Relaxed structures from a DFT study of the etch step *HfCl2 + *O + HF(g) + H2O(g) → *HfCl2-F + *O-H + H2O(g) (HF splitting its H-F bond over HfCl2 and O, with H2O as the proton's relay) on chlorinated monoclinic HfO2(-111), with 2.3 terminal Cl and 6.9 bridging Cl per nm²

They can include metastable forms and reference structures, such as a clean host or a free molecule. Learned potentials proposed many of the starting structures, and made any amorphous part.

A slab (Cl24FH3Hf36O61), relaxed in r2SCAN+rVV10 with the first 42 atoms held:
125
Lattice="11.8704 0 0 -4.9449 11.0328 0 0 0 27.5" pbc="T T F"
Cl 4.511 2.11 6
Cl -1.092 5.788 6.001
Cl 5.171 9.465 6
Cl -0.351 2.509 6.469
Cl 5.913 6.187 6.468
Cl 0.31 9.863 6.469
Cl 7.944 3.608 6.684
Cl 2.34 7.286 6.684
Cl -3.265 10.963 6.684
Cl 7.888 0.628 6.99
Cl 2.283 4.305 6.99
Cl -3.322 7.982 6.99
O 10.39 0.469 8.192
Hf 9.594 2.335 8.177
O 4.785 4.146 8.191
Hf 3.989 6.012 8.177
O -0.821 7.824 8.192
Hf -1.616 9.69 8.177
Hf 3.752 2.41 8.281
Hf -1.853 6.087 8.281
Hf 4.413 9.765 8.281
O 4.139 0.48 8.472
O -1.466 4.158 8.473
O 4.799 7.835 8.473
Hf 6.124 0.074 8.667
Hf 0.519 3.752 8.666
Hf 6.784 7.429 8.666
O 1.78 2.051 8.759
O 8.045 5.729 8.76
O 2.44 9.406 8.759
Hf 0.452 0.42 8.874
Hf 6.717 4.098 8.874
Hf 1.112 7.775 8.874
O 5.896 2.092 9.122
O 0.29 5.77 9.121
O 6.556 9.447 9.121
O -0.585 2.196 9.509
O 5.681 5.873 9.509
O 0.076 9.551 9.509
O 8.383 2.891 9.671
O 2.777 6.569 9.671
O -2.828 10.246 9.671
O 3.764 2.918 10.392
O -1.842 6.602 10.383
O 4.422 10.283 10.371
O 1.028 3.864 10.746
O 7.279 7.542 10.741
O 6.617 0.198 10.75
O 0.231 0.295 10.985
O 6.491 3.968 10.982
O 0.886 7.644 10.993
Hf 5.45 2.027 11.27
Hf -0.162 5.716 11.285
Hf 6.099 9.384 11.269
O -1.404 4.088 11.437
O 4.844 7.761 11.44
O 4.197 0.411 11.457
Hf -0.27 2.312 11.629
Hf 5.987 5.991 11.619
Hf 8.537 3.493 11.651
Hf 2.918 7.155 11.662
Hf 0.374 9.689 11.676
Hf -2.679 10.841 11.678
O 9.677 1.697 11.836
O 4.063 5.358 11.829
O -1.54 9.048 11.859
Hf 8.432 0.063 11.958
Hf 2.814 3.732 11.974
Hf -2.78 7.416 11.967
O 1.763 1.817 12.3
O 8.023 5.506 12.279
O 2.405 9.186 12.274
O 7.249 1.926 12.487
O 1.631 5.571 12.519
O -3.974 9.27 12.48
O 4.493 2.813 12.893
O -1.105 6.52 12.883
O 5.143 10.178 12.858
O -0.108 2.915 13.644
O 6.143 6.582 13.632
O 8.878 3.618 13.733
O 3.234 7.245 13.742
O 0.492 10.238 13.741
O -2.35 10.949 13.776
O 7.996 0.021 14.111
O -3.211 7.376 14.122
O 2.388 3.65 14.151
O 0.165 0.082 14.424
Hf 1.558 1.654 14.42
O 6.486 3.759 14.439
Hf 7.816 5.375 14.398
Hf 2.187 9.045 14.39
Hf 7.764 2.043 14.517
O 0.866 7.403 14.514
Hf -3.496 9.397 14.522
Hf 2.128 5.687 14.561
O 9.731 1.639 14.819
O 4.114 5.262 14.816
Hf 4.521 3.333 14.922
Hf -1.106 7.067 15.003
O -1.525 9.002 14.966
Hf 5.142 10.725 14.955
Hf -1.349 3.472 15.126
O -2.147 5.336 15.137
Hf 4.889 7.117 15.118
O 4.099 8.984 15.101
O 3.455 1.614 15.251
Hf -0.701 10.774 15.426
Cl 6.094 1.548 16.211
Cl 6.598 8.74 16.16
Cl 0.393 5.147 16.259
Cl 0.309 2.204 16.617
Cl 6.582 5.812 16.59
Cl 1.259 9.512 16.604
Cl -3.041 10.588 16.72
Cl 8.639 3.279 16.82
Cl 3.033 6.876 16.83
Cl 4.593 11.012 17.301
Cl 3.869 3.756 17.352
Cl -1.693 7.337 17.355
F 4.34 0.081 17.522
H 3.613 0.755 18.287
H 3.235 2.346 18.428
H 2.089 1.279 18.742
O 3.027 1.466 18.895

A slab (Cl24FH3Hf36O61), relaxed in r2SCAN+rVV10 with the first 42 atoms held:
125
Lattice="11.8704 0 0 -4.9449 11.0328 0 0 0 27.5" pbc="T T F"
Cl 4.511 2.11 6
Cl -1.092 5.788 6.001
Cl 5.171 9.465 6
Cl -0.351 2.509 6.469
Cl 5.913 6.187 6.468
Cl 0.31 9.863 6.469
Cl 7.944 3.608 6.684
Cl 2.34 7.286 6.684
Cl -3.265 10.963 6.684
Cl 7.888 0.628 6.99
Cl 2.283 4.305 6.99
Cl -3.322 7.982 6.99
O 10.39 0.469 8.192
Hf 9.594 2.335 8.177
O 4.785 4.146 8.191
Hf 3.989 6.012 8.177
O -0.821 7.824 8.192
Hf -1.616 9.69 8.177
Hf 3.752 2.41 8.281
Hf -1.853 6.087 8.281
Hf 4.413 9.765 8.281
O 4.139 0.48 8.472
O -1.466 4.158 8.473
O 4.799 7.835 8.473
Hf 6.124 0.074 8.667
Hf 0.519 3.752 8.666
Hf 6.784 7.429 8.666
O 1.78 2.051 8.759
O 8.045 5.729 8.76
O 2.44 9.406 8.759
Hf 0.452 0.42 8.874
Hf 6.717 4.098 8.874
Hf 1.112 7.775 8.874
O 5.896 2.092 9.122
O 0.29 5.77 9.121
O 6.556 9.447 9.121
O -0.585 2.196 9.509
O 5.681 5.873 9.509
O 0.076 9.551 9.509
O 8.383 2.891 9.671
O 2.777 6.569 9.671
O -2.828 10.246 9.671
O 3.762 2.917 10.392
O -1.843 6.601 10.384
O 4.424 10.283 10.37
O 6.617 0.197 10.749
O 1.029 3.863 10.746
O 7.279 7.541 10.741
O 0.231 0.295 10.986
O 6.493 3.97 10.981
O 0.885 7.644 10.993
Hf 5.449 2.03 11.268
Hf -0.163 5.716 11.285
Hf 6.102 9.383 11.269
O -1.402 4.088 11.435
O 4.844 7.761 11.44
O 4.197 0.413 11.459
Hf -0.266 2.311 11.632
Hf 8.54 3.496 11.648
Hf 5.986 5.991 11.62
Hf 2.918 7.153 11.661
Hf 0.373 9.689 11.674
Hf -2.681 10.843 11.682
O 9.678 1.697 11.839
O 4.061 5.359 11.83
O -1.539 9.048 11.856
Hf 8.432 0.063 11.952
Hf 2.812 3.729 11.977
Hf -2.781 7.418 11.969
O 1.764 1.818 12.308
O 8.022 5.508 12.28
O 2.404 9.185 12.273
O 7.251 1.929 12.483
O 1.631 5.57 12.52
O -3.974 9.267 12.48
O 4.502 2.828 12.887
O -1.106 6.52 12.885
O 5.138 10.172 12.857
O -0.104 2.923 13.642
O 6.14 6.579 13.637
O 8.88 3.621 13.73
O 3.236 7.244 13.744
O 0.49 10.234 13.741
O -2.351 10.943 13.772
O 7.997 0.02 14.105
O -3.214 7.374 14.127
O 2.39 3.651 14.158
O 0.157 0.082 14.404
Hf 1.559 1.647 14.441
Hf 7.823 5.377 14.399
Hf 2.188 9.045 14.384
Hf 7.773 2.045 14.503
O 6.492 3.757 14.453
O 0.867 7.403 14.512
Hf -3.498 9.4 14.531
Hf 2.126 5.688 14.56
O 9.732 1.641 14.815
O 4.11 5.265 14.83
Hf 4.527 3.34 14.918
Hf 5.14 10.726 14.948
Hf -1.106 7.065 15.005
O -1.525 8.997 14.962
Hf -1.338 3.469 15.126
O -2.144 5.332 15.144
Hf 4.891 7.12 15.125
O 4.096 8.984 15.105
O 3.483 1.614 15.212
Hf -0.708 10.77 15.42
Cl 6.108 1.511 16.192
Cl 6.594 8.766 16.177
Cl 0.398 5.155 16.266
Cl 0.286 2.211 16.61
Cl 6.595 5.83 16.592
Cl 1.247 9.486 16.606
Cl -3.026 10.655 16.68
Cl 8.624 3.28 16.82
Cl 3.047 6.864 16.847
Cl 4.532 11.018 17.291
Cl 3.905 3.7 17.367
Cl -1.709 7.345 17.353
F 4.311 0.066 17.543
H 4.667 0.829 18.41
H 4.628 2.468 18.648
O 4.931 1.641 19.149
H 5.891 1.694 19.248

A slab (Cl24FH3Hf36O61), relaxed in r2SCAN+rVV10 with the first 42 atoms held:
125
Lattice="11.8704 0 0 -4.9449 11.0328 0 0 0 27.5" pbc="T T F"
Cl 4.511 2.11 6
Cl -1.092 5.788 6.001
Cl 5.171 9.465 6
Cl -0.351 2.509 6.469
Cl 5.913 6.187 6.468
Cl 0.31 9.863 6.469
Cl 7.944 3.608 6.684
Cl 2.34 7.286 6.684
Cl -3.265 10.963 6.684
Cl 7.888 0.628 6.99
Cl 2.283 4.305 6.99
Cl -3.322 7.982 6.99
O 10.39 0.469 8.192
Hf 9.594 2.335 8.177
O 4.785 4.146 8.191
Hf 3.989 6.012 8.177
O -0.821 7.824 8.192
Hf -1.616 9.69 8.177
Hf 3.752 2.41 8.281
Hf -1.853 6.087 8.281
Hf 4.413 9.765 8.281
O 4.139 0.48 8.472
O -1.466 4.158 8.473
O 4.799 7.835 8.473
Hf 6.124 0.074 8.667
Hf 0.519 3.752 8.666
Hf 6.784 7.429 8.666
O 1.78 2.051 8.759
O 8.045 5.729 8.76
O 2.44 9.406 8.759
Hf 0.452 0.42 8.874
Hf 6.717 4.098 8.874
Hf 1.112 7.775 8.874
O 5.896 2.092 9.122
O 0.29 5.77 9.121
O 6.556 9.447 9.121
O -0.585 2.196 9.509
O 5.681 5.873 9.509
O 0.076 9.551 9.509
O 8.383 2.891 9.671
O 2.777 6.569 9.671
O -2.828 10.246 9.671
O 3.76 2.922 10.39
O -1.846 6.6 10.388
O 4.422 10.276 10.384
O 6.623 0.192 10.747
O 1.021 3.866 10.747
O 7.283 7.545 10.747
O 0.23 0.29 10.985
O 6.494 3.968 10.984
O 0.888 7.643 10.987
Hf 5.44 2.031 11.279
Hf -0.167 5.712 11.284
Hf 6.103 9.385 11.281
O 4.193 0.411 11.449
O -1.411 4.086 11.446
O 4.85 7.764 11.448
Hf -0.271 2.314 11.625
Hf 5.99 5.992 11.622
Hf 0.384 9.674 11.632
Hf 8.531 3.483 11.661
Hf 2.922 7.154 11.666
Hf -2.682 10.834 11.671
O 9.674 1.692 11.834
O 4.066 5.366 11.831
O -1.537 9.047 11.83
Hf 8.431 0.059 11.973
Hf 2.82 3.736 11.981
Hf -2.78 7.419 11.98
O 1.755 1.82 12.3
O 8.02 5.5 12.291
O 2.409 9.177 12.292
O 7.241 1.915 12.505
O 1.633 5.58 12.517
O -3.969 9.266 12.509
O 4.497 2.834 12.887
O -1.111 6.518 12.884
O 5.155 10.191 12.879
O -0.118 2.911 13.645
O 6.14 6.583 13.64
O 8.856 3.595 13.745
O 3.238 7.259 13.749
O 0.522 10.262 13.659
O -2.357 10.947 13.756
O 7.982 0.006 14.13
O -3.234 7.358 14.144
O 2.378 3.671 14.152
Hf 1.553 1.669 14.422
Hf 7.818 5.363 14.406
Hf 2.197 9.036 14.41
O 0.197 0.063 14.486
Hf 7.741 2.028 14.544
O 6.479 3.745 14.492
O 0.868 7.406 14.504
Hf 2.127 5.698 14.568
Hf -3.48 9.383 14.571
O 9.719 1.628 14.819
O 4.111 5.292 14.818
O -1.493 8.977 14.815
Hf 4.509 3.361 14.97
Hf -1.105 7.049 14.996
Hf 5.153 10.724 14.981
Hf -1.346 3.446 15.135
O -2.142 5.308 15.125
Hf 4.905 7.123 15.133
O 4.111 8.986 15.112
O 3.462 1.628 15.158
Hf -0.697 10.791 15.192
Cl 6.017 1.465 16.216
Cl 6.622 8.817 16.248
Cl 0.388 5.141 16.268
Cl 0.31 2.167 16.61
Cl 6.589 5.85 16.602
Cl 1.01 9.515 16.598
Cl 8.59 3.265 16.823
Cl 2.994 6.925 16.816
Cl -2.706 10.589 16.765
Cl 3.859 3.684 17.317
Cl -1.802 7.346 17.294
Cl 4.434 11.02 17.285
F 4.493 0.346 18.457
H 5.021 1.037 18.877
H 5.465 2.99 18.915
H 6.775 2.233 19.22
O 5.833 2.248 19.418

A slab (Cl24FH3Hf36O61), relaxed in r2SCAN+rVV10 with the first 42 atoms held:
125
Lattice="11.8704 0 0 -4.9449 11.0328 0 0 0 27.5" pbc="T T F"
Cl 4.511 2.11 6
Cl -1.092 5.788 6.001
Cl 5.171 9.465 6
Cl -0.351 2.509 6.469
Cl 5.913 6.187 6.468
Cl 0.31 9.863 6.469
Cl 7.944 3.608 6.684
Cl 2.34 7.286 6.684
Cl -3.265 10.963 6.684
Cl 7.888 0.628 6.99
Cl 2.283 4.305 6.99
Cl -3.322 7.982 6.99
O 10.39 0.469 8.192
Hf 9.594 2.335 8.177
O 4.785 4.146 8.191
Hf 3.989 6.012 8.177
O -0.821 7.824 8.192
Hf -1.616 9.69 8.177
Hf 3.752 2.41 8.281
Hf -1.853 6.087 8.281
Hf 4.413 9.765 8.281
O 4.139 0.48 8.472
O -1.466 4.158 8.473
O 4.799 7.835 8.473
Hf 6.124 0.074 8.667
Hf 0.519 3.752 8.666
Hf 6.784 7.429 8.666
O 1.78 2.051 8.759
O 8.045 5.729 8.76
O 2.44 9.406 8.759
Hf 0.452 0.42 8.874
Hf 6.717 4.098 8.874
Hf 1.112 7.775 8.874
O 5.896 2.092 9.122
O 0.29 5.77 9.121
O 6.556 9.447 9.121
O -0.585 2.196 9.509
O 5.681 5.873 9.509
O 0.076 9.551 9.509
O 8.383 2.891 9.671
O 2.777 6.569 9.671
O -2.828 10.246 9.671
O 3.762 2.921 10.389
O -1.846 6.6 10.387
O 4.419 10.276 10.388
O 6.624 0.19 10.747
O 1.019 3.868 10.746
O 7.284 7.546 10.748
O 0.23 0.289 10.985
O 6.494 3.965 10.986
O 0.89 7.645 10.985
Hf 5.442 2.029 11.281
Hf -0.168 5.711 11.284
Hf 6.097 9.389 11.284
O 4.192 0.41 11.449
O -1.414 4.087 11.45
O 4.851 7.763 11.452
Hf -0.275 2.315 11.622
Hf 5.993 5.993 11.623
Hf 0.389 9.67 11.623
Hf 8.527 3.477 11.668
Hf 2.922 7.155 11.669
Hf -2.681 10.833 11.666
O 9.671 1.692 11.826
O 4.067 5.366 11.832
O -1.538 9.048 11.83
Hf 8.431 0.06 11.985
Hf 2.819 3.74 11.976
Hf -2.781 7.417 11.981
O 1.754 1.82 12.293
O 8.02 5.499 12.294
O 2.415 9.174 12.298
O 7.238 1.907 12.516
O 1.632 5.586 12.515
O -3.971 9.265 12.517
O 4.494 2.835 12.887
O -1.109 6.522 12.882
O 5.16 10.202 12.882
O -0.122 2.906 13.641
O 6.141 6.581 13.644
O 0.535 10.263 13.639
O 8.845 3.587 13.75
O 3.241 7.257 13.752
O -2.364 10.945 13.753
O 7.975 0.001 14.148
O 2.373 3.679 14.138
O -3.234 7.357 14.143
Hf 1.545 1.679 14.407
Hf 7.813 5.356 14.412
Hf 2.207 9.033 14.419
O 0.211 0.058 14.515
O 6.473 3.741 14.492
O 0.866 7.411 14.503
Hf 7.732 2.022 14.574
Hf 2.126 5.7 14.571
Hf -3.479 9.378 14.567
O 9.719 1.623 14.799
O 4.111 5.294 14.824
O -1.496 8.982 14.815
Hf 4.502 3.36 14.965
Hf -1.105 7.05 14.993
Hf 5.16 10.726 15.001
O 3.45 1.63 15.138
Hf -1.357 3.445 15.136
O -2.14 5.308 15.112
Hf 4.913 7.119 15.139
O 4.13 8.982 15.105
Hf -0.687 10.801 15.139
Cl 5.972 1.49 16.253
Cl 0.38 5.144 16.264
Cl 6.652 8.814 16.265
Cl 0.315 2.167 16.607
Cl 6.574 5.835 16.609
Cl 0.985 9.542 16.594
Cl 8.589 3.254 16.805
Cl 2.975 6.952 16.804
Cl -2.615 10.604 16.83
Cl 3.741 3.696 17.289
Cl -1.82 7.34 17.287
Cl 4.453 11.023 17.282
H 3.63 2.035 18.821
F 6.162 0.485 19.076
H 3.105 0.68 19.341
H 5.279 0.787 19.285
O 3.8 1.332 19.47

A slab (Cl24FHHf36O60), relaxed in r2SCAN+rVV10 with the first 42 atoms held:
122
Lattice="11.8704 0 0 -4.9449 11.0328 0 0 0 27.5" pbc="T T F"
Cl 4.511 2.11 6
Cl -1.092 5.788 6.001
Cl 5.171 9.465 6
Cl -0.351 2.509 6.469
Cl 5.913 6.187 6.468
Cl 0.31 9.863 6.469
Cl 7.944 3.608 6.684
Cl 2.34 7.286 6.684
Cl -3.265 10.963 6.684
Cl 7.888 0.628 6.99
Cl 2.283 4.305 6.99
Cl -3.322 7.982 6.99
O 10.39 0.469 8.192
Hf 9.594 2.335 8.177
O 4.785 4.146 8.191
Hf 3.989 6.012 8.177
O -0.821 7.824 8.192
Hf -1.616 9.69 8.177
Hf 3.752 2.41 8.281
Hf -1.853 6.087 8.281
Hf 4.413 9.765 8.281
O 4.139 0.48 8.472
O -1.466 4.158 8.473
O 4.799 7.835 8.473
Hf 6.124 0.074 8.667
Hf 0.519 3.752 8.666
Hf 6.784 7.429 8.666
O 1.78 2.051 8.759
O 8.045 5.729 8.76
O 2.44 9.406 8.759
Hf 0.452 0.42 8.874
Hf 6.717 4.098 8.874
Hf 1.112 7.775 8.874
O 5.896 2.092 9.122
O 0.29 5.77 9.121
O 6.556 9.447 9.121
O -0.585 2.196 9.509
O 5.681 5.873 9.509
O 0.076 9.551 9.509
O 8.383 2.891 9.671
O 2.777 6.569 9.671
O -2.828 10.246 9.671
O 3.748 2.887 10.383
O -1.857 6.592 10.391
O 4.426 10.257 10.391
O 6.629 0.159 10.733
O 0.996 3.873 10.752
O 7.29 7.55 10.766
O 0.23 0.291 10.982
O 6.493 3.964 10.981
O 0.891 7.645 10.974
Hf 5.463 1.989 11.205
Hf -0.183 5.716 11.28
Hf 6.106 9.399 11.296
O 4.216 0.413 11.507
O -1.412 4.081 11.525
O 4.871 7.757 11.486
Hf 5.992 5.991 11.622
Hf 0.399 9.635 11.631
Hf -0.28 2.303 11.673
Hf 8.525 3.456 11.686
Hf 2.931 7.144 11.665
Hf -2.683 10.854 11.664
O 9.659 1.682 11.841
O 4.068 5.354 11.826
O -1.553 9.063 11.799
Hf 8.44 0.041 11.99
Hf 2.77 3.765 11.959
Hf -2.775 7.443 11.991
O 1.758 1.829 12.274
O 8.015 5.482 12.309
O 2.47 9.124 12.307
O 7.225 1.901 12.454
O 1.625 5.63 12.477
O -3.946 9.314 12.537
O 4.528 2.906 12.814
O -1.1 6.56 12.876
O 5.196 10.242 12.88
H 5.187 3.396 13.362
O 0.508 10.002 13.617
O -0.237 2.71 13.723
O 6.067 6.467 13.69
O 2.602 0.03 13.796
O 8.742 3.516 13.834
O 3.271 7.14 13.789
O 2.163 3.704 14.002
O -3.271 7.363 14.131
O 3.045 10.999 14.117
Hf 7.791 5.348 14.389
Hf 2.211 8.976 14.419
F 5.638 1.248 14.47
Hf 1.553 1.76 14.464
O 6.359 3.736 14.536
O 0.198 0.047 14.598
Hf 7.574 1.966 14.563
Hf 2.096 5.636 14.574
O 0.871 7.392 14.57
Hf -3.481 9.406 14.602
O -1.501 9.002 14.788
Hf -1.121 7.057 14.988
O 4.188 8.945 15.046
Hf 5.138 10.742 15.039
O 4.015 5.11 15.136
O -2.162 5.298 15.057
Hf -0.702 10.879 15.06
O 9.502 1.631 15.157
Hf 4.865 7.037 15.195
Hf -1.429 3.41 15.299
O 3.483 1.858 15.396
Hf 4.708 3.366 15.86
Cl 6.701 8.64 16.249
Cl 0.38 5.139 16.276
Cl 0.446 2.171 16.645
Cl 1.069 9.888 16.556
Cl 6.563 5.655 16.674
Cl 2.912 7.076 16.833
Cl -2.549 10.601 16.806
Cl 6.622 2.082 16.958
Cl -1.773 7.361 17.28
Cl 4.662 10.806 17.398
Cl 9.443 3.592 17.46
Cl 3.846 3.759 17.995

A slab (Cl24FHHf36O60), relaxed in r2SCAN+rVV10 with the first 42 atoms held:
122
Lattice="11.8704 0 0 -4.9449 11.0328 0 0 0 27.5" pbc="T T F"
Cl 4.511 2.11 6
Cl -1.092 5.788 6.001
Cl 5.171 9.465 6
Cl -0.351 2.509 6.469
Cl 5.913 6.187 6.468
Cl 0.31 9.863 6.469
Cl 7.944 3.608 6.684
Cl 2.34 7.286 6.684
Cl -3.265 10.963 6.684
Cl 7.888 0.628 6.99
Cl 2.283 4.305 6.99
Cl -3.322 7.982 6.99
O 10.39 0.469 8.192
Hf 9.594 2.335 8.177
O 4.785 4.146 8.191
Hf 3.989 6.012 8.177
O -0.821 7.824 8.192
Hf -1.616 9.69 8.177
Hf 3.752 2.41 8.281
Hf -1.853 6.087 8.281
Hf 4.413 9.765 8.281
O 4.139 0.48 8.472
O -1.466 4.158 8.473
O 4.799 7.835 8.473
Hf 6.124 0.074 8.667
Hf 0.519 3.752 8.666
Hf 6.784 7.429 8.666
O 1.78 2.051 8.759
O 8.045 5.729 8.76
O 2.44 9.406 8.759
Hf 0.452 0.42 8.874
Hf 6.717 4.098 8.874
Hf 1.112 7.775 8.874
O 5.896 2.092 9.122
O 0.29 5.77 9.121
O 6.556 9.447 9.121
O -0.585 2.196 9.509
O 5.681 5.873 9.509
O 0.076 9.551 9.509
O 8.383 2.891 9.671
O 2.777 6.569 9.671
O -2.828 10.246 9.671
O 3.763 2.916 10.414
O -1.84 6.608 10.385
O 4.422 10.267 10.381
O 1.025 3.869 10.749
O 7.281 7.563 10.75
O 6.62 0.18 10.751
O 0.227 0.29 10.974
O 6.484 3.964 10.987
O 0.888 7.636 10.987
Hf 5.423 2.03 11.314
Hf -0.159 5.709 11.288
Hf 6.095 9.387 11.277
O 4.194 0.398 11.443
O -1.414 4.092 11.436
O 4.841 7.759 11.446
Hf -0.286 2.318 11.605
Hf 5.989 5.994 11.616
Hf 0.393 9.661 11.618
Hf 8.523 3.489 11.652
Hf 2.917 7.133 11.684
Hf -2.68 10.842 11.659
O 9.666 1.691 11.807
O -1.538 9.061 11.838
O 4.076 5.347 11.854
Hf 8.426 0.059 11.969
Hf 2.828 3.73 12.016
Hf -2.78 7.43 11.972
O 1.726 1.818 12.29
O 8.018 5.518 12.264
O 2.415 9.153 12.299
O 7.246 1.908 12.484
O 1.632 5.569 12.539
O -3.951 9.308 12.513
O -1.118 6.524 12.879
O 5.165 10.204 12.871
O 4.466 2.745 12.97
O -0.143 2.908 13.637
O 6.127 6.61 13.622
O 0.532 10.232 13.647
O 8.85 3.601 13.716
O 2.632 0.02 13.8
O 3.233 7.232 13.768
O 2.36 3.668 14.144
O -3.253 7.394 14.12
O 3.027 11.024 14.1
O 0.208 0.089 14.446
Hf 1.474 1.726 14.385
O 6.482 3.763 14.4
Hf 7.793 5.375 14.378
Hf 2.201 9.007 14.41
Hf 7.716 2.032 14.517
O 0.869 7.378 14.502
Hf 2.132 5.671 14.635
Hf -3.48 9.411 14.564
O 9.687 1.633 14.752
O -1.501 8.98 14.767
O 4.14 5.317 14.875
Hf -1.118 7.041 14.98
Hf 5.14 10.747 14.961
Hf 4.576 3.442 15.145
Hf -1.407 3.461 15.123
O -2.179 5.326 15.088
Hf 4.934 7.152 15.137
O 4.127 8.993 15.065
Hf -0.69 10.753 15.145
O 3.357 1.666 15.476
Cl 6.044 1.238 16.148
Cl 0.282 5.167 16.252
Cl 6.615 8.959 16.257
H 3.117 2.053 16.405
Cl 0.144 2.086 16.585
Cl 6.743 6.054 16.554
Cl 0.872 9.382 16.617
Cl 8.527 3.264 16.755
F 5.51 3.707 16.801
Cl 2.997 6.99 16.818
Cl -2.617 10.523 16.851
Cl 2.846 3.709 17.205
Cl 4.289 11.018 17.225
Cl -1.888 7.344 17.26
